Relaxed structures: I41/amd Sn(100) on Pmc21 AlInN2(100) [wurtzite (11-20)]

5 cells of Sn(100) on 3 of AlInN2(100), with [010] along [010]; the film is strained by +1.1% and −1.3% in the plane and +0.3% along its normal. The learned potential PET-MAD placed the film on the substrate, for up to three pairs of terminations. DFT then relaxed up to 6 Å on each side of the interface, with the rest of the substrate held and the rest of the film rigid, and the same atoms of each slab alone.

The strained slab of I41/amd Sn(100) alone (Sn40), relaxed in r2SCAN+rVV10:
40
Lattice="0 5.7621 0 -16.1045 0 0 0 0 22.4" pbc="T T F"
Sn -15.073 1.403 6.795
Sn -11.852 1.403 6.794
Sn -8.631 1.403 6.795
Sn -5.41 1.403 6.795
Sn -2.189 1.403 6.795
Sn -13.199 4.284 6.789
Sn -9.978 4.284 6.789
Sn -6.757 4.284 6.788
Sn -3.537 4.284 6.788
Sn -0.315 4.284 6.788
Sn -14.779 1.401 9.709
Sn -11.559 1.401 9.709
Sn -8.338 1.401 9.709
Sn -5.117 1.401 9.709
Sn -1.896 1.401 9.709
Sn -13.469 4.282 9.705
Sn -10.249 4.282 9.705
Sn -7.028 4.282 9.705
Sn -3.807 4.282 9.704
Sn -0.586 4.282 9.705
Sn -15.325 1.399 12.664
Sn -12.104 1.399 12.664
Sn -8.883 1.399 12.664
Sn -5.662 1.399 12.664
Sn -2.441 1.399 12.664
Sn -12.917 4.283 12.666
Sn -9.696 4.283 12.666
Sn -6.475 4.283 12.666
Sn -3.255 4.283 12.666
Sn -0.034 4.283 12.666
Sn -14.589 1.405 15.561
Sn -11.368 1.405 15.561
Sn -8.147 1.405 15.561
Sn -4.926 1.405 15.561
Sn -1.705 1.405 15.561
Sn -13.677 4.285 15.559
Sn -10.456 4.285 15.559
Sn -7.235 4.285 15.559
Sn -4.015 4.285 15.559
Sn -0.794 4.285 15.559

The interface (Al36In36N72Sn40), relaxed in r2SCAN+rVV10:
184
Lattice="0 5.7621 0 -16.1045 0 0 0 0 43.2" pbc="T T F"
N -11.294 1.071 7.018
N -5.925 1.071 7.018
N -0.557 1.071 7.018
N -13.979 4.695 7.02
N -8.611 4.695 7.02
N -3.243 4.695 7.02
In -13.349 0.914 7.06
In -7.981 0.914 7.06
In -2.613 0.914 7.06
In -16.035 4.851 7.057
In -10.666 4.851 7.057
In -5.298 4.851 7.057
Al -10.748 1.951 8.579
Al -5.379 1.951 8.579
Al -0.011 1.951 8.579
N -14.235 2.113 8.563
N -8.867 2.113 8.563
N -3.499 2.113 8.563
N -11.55 3.653 8.563
N -6.182 3.653 8.563
N -0.814 3.653 8.563
Al -13.431 3.813 8.579
Al -8.063 3.813 8.579
Al -2.695 3.813 8.579
In -13.43 1.01 10.242
In -8.062 1.01 10.242
In -2.693 1.01 10.242
N -11.246 1.095 10.246
N -5.878 1.095 10.246
N -0.51 1.095 10.246
N -13.929 4.669 10.247
N -8.561 4.669 10.247
N -3.193 4.669 10.247
In -10.745 4.753 10.243
In -5.377 4.753 10.243
In -0.009 4.753 10.243
Al -16.093 1.957 11.879
Al -10.725 1.957 11.879
Al -5.357 1.957 11.879
N -14.217 2.109 11.879
N -8.849 2.109 11.879
N -3.481 2.109 11.879
N -11.533 3.653 11.879
N -6.164 3.653 11.879
N -0.796 3.653 11.879
Al -13.409 3.805 11.879
Al -8.041 3.805 11.879
Al -2.673 3.805 11.879
In -13.416 1.014 13.523
In -8.048 1.014 13.523
In -2.68 1.014 13.523
N -11.235 1.093 13.523
N -5.867 1.093 13.523
N -0.499 1.093 13.523
In -16.101 4.748 13.523
N -13.919 4.669 13.523
In -10.732 4.748 13.523
N -8.551 4.669 13.523
In -5.364 4.748 13.523
N -3.183 4.669 13.523
Al -16.093 1.957 15.167
Al -10.725 1.957 15.167
Al -5.357 1.957 15.167
N -14.217 2.109 15.167
N -8.849 2.109 15.167
N -3.481 2.109 15.167
N -11.533 3.653 15.167
N -6.164 3.653 15.167
N -0.796 3.653 15.167
Al -13.409 3.805 15.167
Al -8.041 3.805 15.167
Al -2.673 3.805 15.167
In -13.416 1.014 16.811
In -8.048 1.014 16.811
In -2.68 1.014 16.811
N -11.235 1.093 16.811
N -5.867 1.093 16.811
N -0.499 1.093 16.811
In -16.101 4.748 16.811
N -13.919 4.669 16.811
In -10.732 4.748 16.811
N -8.551 4.669 16.811
In -5.364 4.748 16.811
N -3.183 4.669 16.811
Al -16.093 1.957 18.455
Al -10.725 1.957 18.455
Al -5.357 1.957 18.455
N -14.217 2.109 18.455
N -8.849 2.109 18.455
N -3.481 2.109 18.455
N -11.533 3.653 18.455
N -6.164 3.653 18.455
N -0.796 3.653 18.455
Al -13.409 3.805 18.455
Al -8.041 3.805 18.455
Al -2.673 3.805 18.455
In -13.416 1.014 20.099
In -8.048 1.014 20.099
In -2.68 1.014 20.099
N -11.235 1.093 20.099
N -5.867 1.093 20.099
N -0.499 1.093 20.099
In -16.101 4.748 20.099
N -13.919 4.669 20.099
In -10.732 4.748 20.099
N -8.551 4.669 20.099
In -5.364 4.748 20.099
N -3.183 4.669 20.099
Al -16.087 1.978 21.716
Al -10.725 1.963 21.719
Al -5.353 1.967 21.727
N -3.474 2.101 21.742
N -11.527 3.66 21.741
Al -13.405 3.794 21.729
Al -8.034 3.784 21.716
Al -2.673 3.799 21.718
N -14.206 2.09 21.771
N -8.835 2.079 21.777
N -6.153 3.671 21.771
N -0.783 3.683 21.776
N -11.28 1.085 23.324
N -0.536 1.113 23.337
N -8.588 4.65 23.337
N -3.225 4.675 23.325
In -8.034 0.962 23.441
In -2.705 0.986 23.404
N -5.866 1.09 23.367
N -13.919 4.669 23.37
In -16.086 4.801 23.439
In -10.758 4.774 23.404
In -13.45 1.003 23.483
In -5.397 4.756 23.484
Al -0.045 2.092 24.85
Al -8.101 3.67 24.85
Al -10.76 1.989 24.873
Al -5.303 2.021 24.929
Al -13.359 3.736 24.933
Al -2.702 3.777 24.876
N -3.446 2.103 25.026
N -11.506 3.658 25.019
N -8.911 2.018 25.08
N -14.33 2.145 25.058
N -6.277 3.609 25.056
N -0.849 3.747 25.081
Sn -2.308 1.476 27.082
Sn -10.364 4.299 27.092
Sn -8.556 1.296 27.202
Sn -0.52 4.481 27.203
Sn -11.67 1.288 27.442
Sn -14.691 1.686 27.367
Sn -6.656 4.023 27.36
Sn -3.628 4.475 27.428
Sn -5.545 1.073 27.469
Sn -13.587 4.643 27.502
Sn -9.832 4.349 30.237
Sn -5.703 1.403 30.306
Sn -12.082 1.457 30.306
Sn -2.363 1.461 30.29
Sn -13.053 4.344 30.319
Sn -3.359 4.348 30.3
Sn -15.35 1.411 30.372
Sn -8.835 1.479 30.393
Sn -6.689 4.285 30.437
Sn -0.211 4.29 30.407
Sn -14.61 1.438 33.284
Sn -11.389 1.438 33.284
Sn -8.168 1.438 33.284
Sn -4.947 1.438 33.284
Sn -1.726 1.438 33.284
Sn -13.797 4.316 33.281
Sn -10.576 4.316 33.281
Sn -7.355 4.316 33.281
Sn -4.134 4.316 33.281
Sn -0.913 4.316 33.281
Sn -15.37 1.44 36.176
Sn -12.149 1.44 36.176
Sn -8.928 1.44 36.176
Sn -5.707 1.44 36.176
Sn -2.487 1.44 36.176
Sn -13.061 4.322 36.178
Sn -9.84 4.322 36.178
Sn -6.619 4.322 36.178
Sn -3.398 4.322 36.178
Sn -0.177 4.322 36.178
